Relaxed crystal structures

YTiNbO6 (P21/c), relaxed in r2SCAN:
{"group": "P2_1/c", "cell": {"a": 5.179, "b": 14.642, "c": 5.572, "beta": 90.56}, "sites": [["Y", "4e", 0.2441, 0.0002, 0.2366], ["Ti", "4e", 0.1861, 0.6643, 0.1893], ["Nb", "4e", 0.3214, 0.1692, 0.6829], ["O", "4e", 0.0362, 0.0926, 0.5567], ["O", "4e", 0.0841, 0.5868, 0.4122], ["O", "4e", 0.1428, 0.2401, 0.3606], ["O", "4e", 0.3592, 0.7577, 0.3663], ["O", "4e", 0.4169, 0.0852, 0.9092], ["O", "4e", 0.4638, 0.5924, 0.0668]]}

Y2MoO6 (C2/c), relaxed in r2SCAN:
{"group": "C2/c", "cell": {"a": 16.382, "b": 11.033, "c": 5.353, "beta": 108.42}, "sites": [["Y", "4e", 0, 0.1076, 0.25], ["Y", "4e", 0, 0.6359, 0.25], ["Y", "8f", 0.1679, 0.1162, 0.8788], ["Mo", "8f", 0.1544, 0.3594, 0.4398], ["O", "8f", 0.0722, 0.2356, 0.5835], ["O", "8f", 0.08, 0.4683, 0.4872], ["O", "8f", 0.0917, 0.0187, 0.0784], ["O", "8f", 0.1061, 0.2799, 0.1339], ["O", "8f", 0.2279, 0.2963, 0.7411], ["O", "8f", 0.2354, 0.448, 0.3642]]}

KYBeF6 (P21/m), relaxed in r2SCAN:
{"group": "P2_1/m", "cell": {"a": 6.309, "b": 5.821, "c": 6.959, "beta": 112.8}, "sites": [["K", "2e", 0.0693, 0.25, 0.2073], ["Y", "2e", 0.3862, 0.25, 0.8203], ["Be", "2e", 0.7661, 0.25, 0.535], ["F", "2e", 0.5486, 0.25, 0.5815], ["F", "2e", 0.9845, 0.25, 0.7409], ["F", "4f", 0.2279, 0.5365, 0.5962], ["F", "4f", 0.319, 0.5019, 0.038]]}

Y2MoO6 (P2/c), relaxed in r2SCAN:
{"group": "P2/c", "cell": {"a": 7.596, "b": 5.328, "c": 11.375, "beta": 104.44}, "sites": [["Y", "2e", 0, 0.1813, 0.25], ["Y", "2f", 0.5, 0.2333, 0.25], ["Y", "4g", 0.3056, 0.3051, 0.9218], ["Mo", "4g", 0.2168, 0.251, 0.6102], ["O", "4g", 0.0109, 0.1419, 0.8917], ["O", "4g", 0.1344, 0.3532, 0.4517], ["O", "4g", 0.2096, 0.494, 0.2287], ["O", "4g", 0.2795, 0.0286, 0.7711], ["O", "4g", 0.3568, 0.0065, 0.0704], ["O", "4g", 0.4362, 0.4758, 0.6026]]}
